Relaxed crystal structures

Tl3ThF7 (Cmcm), relaxed in r2SCAN+rVV10:
{"group": "Cmcm", "cell": {"a": 9.607, "b": 18.879, "c": 8.416}, "sites": [["Tl", "8f", 0, 0.1376, 0.0375], ["Tl", "8g", 0.1857, 0.9834, 0.25], ["Tl", "8g", 0.2331, 0.7557, 0.25], ["Th", "8f", 0, 0.3918, 0.5008], ["F", "4a", 0, 0, 0], ["F", "4c", 0, 0.3224, 0.25], ["F", "4c", 0, 0.4524, 0.25], ["F", "4c", 0, 0.8613, 0.25], ["F", "8e", 0.3657, 0, 0], ["F", "8f", 0, 0.2753, 0.5675], ["F", "8g", 0.1296, 0.6057, 0.25], ["F", "16h", 0.2281, 0.3643, 0.0585]]}

ThI2F2 (R-3m), relaxed in r2SCAN+rVV10:
{"group": "R-3m", "cell": {"a": 4.277, "c": 27.877}, "sites": [["Th", "3a", 0, 0, 0], ["I", "6c", 0, 0, 0.1056], ["F", "6c", 0, 0, 0.3334]]}

ThCl2F2 (C2/m), relaxed in r2SCAN+rVV10:
{"group": "C2/m", "cell": {"a": 14.43, "b": 3.97, "c": 7.323, "beta": 104.11}, "sites": [["Th", "4i", 0.0997, 0, 0.2962], ["F", "2a", 0, 0, 0], ["F", "2c", 0, 0, 0.5], ["F", "4i", 0.515, 0, 0.2658], ["Cl", "4i", 0.6766, 0, 0.0995], ["Cl", "4i", 0.6805, 0, 0.5881]]}

ThClF3 (C2/m), relaxed in r2SCAN+rVV10:
{"group": "C2/m", "cell": {"a": 15.536, "b": 3.942, "c": 5.133, "beta": 91.98}, "sites": [["Th", "4i", 0.3439, 0, 0.2407], ["F", "4i", 0.7938, 0, 0.9379], ["F", "4i", 0.7776, 0, 0.4161], ["F", "4i", 0.9235, 0, 0.2457], ["Cl", "4i", 0.4244, 0, 0.743]]}

ThCl2F2 (Cmcm), relaxed in r2SCAN+rVV10:
{"group": "Cmcm", "cell": {"a": 4.087, "b": 17.92, "c": 5.203}, "sites": [["Th", "4c", 0, 0.1736, 0.25], ["Cl", "4c", 0, 0.5654, 0.25], ["Cl", "4c", 0, 0.8873, 0.25], ["F", "8f", 0, 0.2852, 0.5148]]}

ThIF3 (P21/m), relaxed in r2SCAN+rVV10:
{"group": "P2_1/m", "cell": {"a": 5.283, "b": 4.002, "c": 9.317, "beta": 90.78}, "sites": [["Th", "2e", 0.2429, 0.25, 0.1494], ["F", "2e", 0.9332, 0.75, 0.0748], ["F", "2e", 0.3949, 0.75, 0.0241], ["F", "2e", 0.2554, 0.75, 0.2768], ["I", "2e", 0.7477, 0.25, 0.3476]]}

ThBr2F2 (Cmcm), relaxed in r2SCAN+rVV10:
{"group": "Cmcm", "cell": {"a": 4.131, "b": 18.763, "c": 5.457}, "sites": [["Th", "4c", 0, 0.1804, 0.25], ["Br", "4c", 0, 0.5663, 0.25], ["Br", "4c", 0, 0.8839, 0.25], ["F", "8f", 0, 0.2827, 0.5245]]}

ThCl2F2 (P21/m), relaxed in r2SCAN+rVV10:
{"group": "P2_1/m", "cell": {"a": 5.195, "b": 4.088, "c": 9.291, "beta": 95.68}, "sites": [["Th", "2e", 0.2763, 0.25, 0.1481], ["Cl", "2e", 0.3128, 0.75, 0.3592], ["Cl", "2e", 0.797, 0.25, 0.2646], ["F", "2e", 0.4975, 0.75, 0.0686], ["F", "2e", 0.0273, 0.75, 0.0684]]}

ThCl2F2 (P2/c), relaxed in r2SCAN+rVV10:
{"group": "P2/c", "cell": {"a": 13.299, "b": 18.792, "c": 6.592, "beta": 104.35}, "sites": [["Th", "2e", 0, 0.0735, 0.25], ["Th", "4g", 0.2497, 0.073, 0.7499], ["Th", "2f", 0.5, 0.0725, 0.25], ["Th", "4g", 0.1251, 0.4274, 0.1253], ["Th", "4g", 0.3753, 0.4267, 0.8752], ["Cl", "4g", 0.1262, 0.1774, 0.5043], ["Cl", "4g", 0.378, 0.1761, -0.0009], ["Cl", "4g", 0.1254, 0.1312, 0.0022], ["Cl", "4g", 0.374, 0.13, 0.4987], ["Cl", "2e", 0, 0.3238, 0.25], ["Cl", "4g", 0.2471, 0.3236, 0], ["Cl", "2f", 0.5, 0.678, 0.25], ["Cl", "2e", 0, 0.6298, 0.25], ["Cl", "4g", 0.2504, 0.3696, 0.5013], ["Cl", "2f", 0.5, 0.3684, 0.25], ["F", "4g", 0.0659, 0.0341, 0.6174], ["F", "4g", 0.3157, 0.0339, 0.116], ["F", "4g", 0.5667, 0.0335, 0.6178], ["F", "4g", 0.8174, 0.034, 0.1172], ["F", "4g", 0.9412, 0.4662, 0.0742], ["F", "4g", 0.1922, 0.4664, 0.8249], ["F", "4g", 0.4418, 0.4658, 0.5743], ["F", "4g", 0.6904, 0.466, 0.3239]]}

ThCl2F2 (C2/m), relaxed in r2SCAN+rVV10:
{"group": "C2/m", "cell": {"a": 34.31, "b": 3.979, "c": 15.501, "beta": 93.09}, "sites": [["Th", "4i", 0.0326, 0, 0.3736], ["Th", "4i", 0.0401, 0, 0.8854], ["Th", "4i", 0.7089, 0, 0.2453], ["Th", "4i", 0.7088, 0, 0.5782], ["Th", "4i", 0.709, 0, 0.9117], ["F", "2a", 0, 0, 0], ["F", "2c", 0, 0, 0.5], ["F", "4i", -0.0049, 0, 0.2464], ["F", "4i", 0.4976, 0, 0.3731], ["F", "4i", 0.5051, 0, 0.8783], ["F", "4i", 0.2309, 0, 0.1688], ["F", "4i", 0.2304, 0, 0.3265], ["F", "4i", 0.2305, 0, 0.5016], ["F", "4i", 0.2309, 0, 0.6593], ["F", "4i", 0.2303, 0, 0.8359], ["F", "4i", 0.2305, 0, 0.9929], ["Cl", "4i", 0.5682, 0, 0.2697], ["Cl", "4i", 0.5723, 0, 0.4799], ["Cl", "4i", 0.5776, 0, 0.7847], ["Cl", "4i", 0.5747, 0, 0.9992], ["Cl", "4i", 0.1513, 0, 0.2366], ["Cl", "4i", 0.1511, 0, 0.5731], ["Cl", "4i", 0.1504, 0, 0.9048], ["Cl", "4i", 0.6764, 0, 0.4077], ["Cl", "4i", 0.6777, 0, 0.7416], ["Cl", "4i", 0.6775, 0, 0.0742]]}

ThCl2F2 (C2/m), relaxed in r2SCAN:
{"group": "C2/m", "cell": {"a": 14.617, "b": 3.982, "c": 7.389, "beta": 104.4}, "sites": [["Th", "4i", 0.0983, 0, 0.2968], ["F", "2a", 0, 0, 0], ["F", "2c", 0, 0, 0.5], ["F", "4i", 0.5151, 0, 0.2662], ["Cl", "4i", 0.6755, 0, 0.104], ["Cl", "4i", 0.6806, 0, 0.5849]]}

ThCl2F2 (C2/m), relaxed in r2SCAN:
{"group": "C2/m", "cell": {"a": 35.609, "b": 3.989, "c": 15.601, "beta": 93.35}, "sites": [["Th", "4i", 0.0327, 0, 0.3761], ["Th", "4i", 0.0374, 0, 0.8834], ["Th", "4i", 0.7103, 0, 0.2448], ["Th", "4i", 0.7103, 0, 0.578], ["Th", "4i", 0.7103, 0, 0.9113], ["F", "2a", 0, 0, 0], ["F", "2c", 0, 0, 0.5], ["F", "4i", -0.0032, 0, 0.2479], ["F", "4i", 0.4992, 0, 0.3738], ["F", "4i", 0.5039, 0, 0.877], ["F", "4i", 0.2315, 0, 0.1692], ["F", "4i", 0.2313, 0, 0.3259], ["F", "4i", 0.2313, 0, 0.5024], ["F", "4i", 0.2315, 0, 0.6592], ["F", "4i", 0.2311, 0, 0.8361], ["F", "4i", 0.2312, 0, 0.9924], ["Cl", "4i", 0.5682, 0, 0.2746], ["Cl", "4i", 0.5707, 0, 0.483], ["Cl", "4i", 0.5745, 0, 0.7851], ["Cl", "4i", 0.5723, 0, 0.9949], ["Cl", "4i", 0.1546, 0, 0.2366], ["Cl", "4i", 0.1546, 0, 0.5713], ["Cl", "4i", 0.154, 0, 0.904], ["Cl", "4i", 0.6794, 0, 0.4072], ["Cl", "4i", 0.6799, 0, 0.7409], ["Cl", "4i", 0.68, 0, 0.0738]]}

ThCl2F2 (Pnma), relaxed in r2SCAN+rVV10:
{"group": "Pnma", "cell": {"a": 7.277, "b": 3.97, "c": 14.078}, "sites": [["Th", "4c", 0.3722, 0.25, 0.1502], ["F", "4c", 0.136, 0.25, 0.2575], ["F", "4c", 0.3886, 0.75, 0.2339], ["Cl", "4c", 0.1334, 0.75, 0.0767], ["Cl", "4c", 0.625, 0.75, 0.0673]]}

ThCl2F2 (I4/m), relaxed in r2SCAN+rVV10:
{"group": "I4/m", "cell": {"a": 15.133, "c": 3.971}, "sites": [["Th", "8h", 0.1807, 0.1153, 0], ["F", "8h", 0.0344, 0.161, 0], ["F", "8h", 0.6138, 0.575, 0], ["Cl", "8h", 0.8053, 0.5652, 0], ["Cl", "8h", 0.6647, 0.7586, 0]]}

ThCl2F2 (Immm), relaxed in r2SCAN+rVV10:
{"group": "Immm", "cell": {"a": 17.871, "b": 12.159, "c": 3.965}, "sites": [["Th", "8n", 0.1282, 0.1888, 0], ["F", "4g", 0, 0.199, 0], ["F", "4e", 0.1442, 0, 0], ["F", "8n", 0.5843, 0.6157, 0], ["Cl", "8n", 0.6028, 0.8516, 0], ["Cl", "8n", 0.7458, 0.6429, 0]]}
